Relaxed crystal structures

Ca2BN2(N3) (C2/m), relaxed in r2SCAN+rVV10:
{"group": "I2/m", "cell": {"a": 6.368, "b": 3.755, "c": 10.911, "beta": 112.7}, "sites": [["Ca", "4i", 0.4752, 0, 0.2603], ["B", "2a", 0, 0, 0], ["N", "4i", 0.0829, 0, 0.1327], ["N", "2c", 0, 0, 0.5], ["N", "4i", 0.0817, 0, 0.6165]]}

KN3 (P4/mmm), relaxed in r2SCAN+rVV10:
{"group": "P4/mmm", "cell": {"a": 3.507, "c": 5.425}, "sites": [["K", "1a", 0, 0, 0], ["N", "1d", 0.5, 0.5, 0.5], ["N", "2h", 0.5, 0.5, 0.2833]]}

Sr(N3)2 (C2/c), relaxed in r2SCAN+rVV10:
{"group": "I2/a", "cell": {"a": 10.475, "b": 6.235, "c": 6.174, "beta": 97.4}, "sites": [["Sr", "4e", 0.25, -0.001, 0], ["N", "8f", -0.0009, 0.6914, 0.1895], ["N", "8f", 0.1058, 0.6908, 0.1509], ["N", "8f", 0.8926, 0.6929, 0.2289]]}

CuN3 (Cmcm), relaxed in r2SCAN+rVV10:
{"group": "Cmcm", "cell": {"a": 3.208, "b": 10.695, "c": 5.622}, "sites": [["Cu", "4c", 0, 0.9331, 0.25], ["N", "4c", 0, 0.1045, 0.25], ["N", "4c", 0, 0.2127, 0.25], ["N", "4c", 0, 0.3247, 0.25]]}
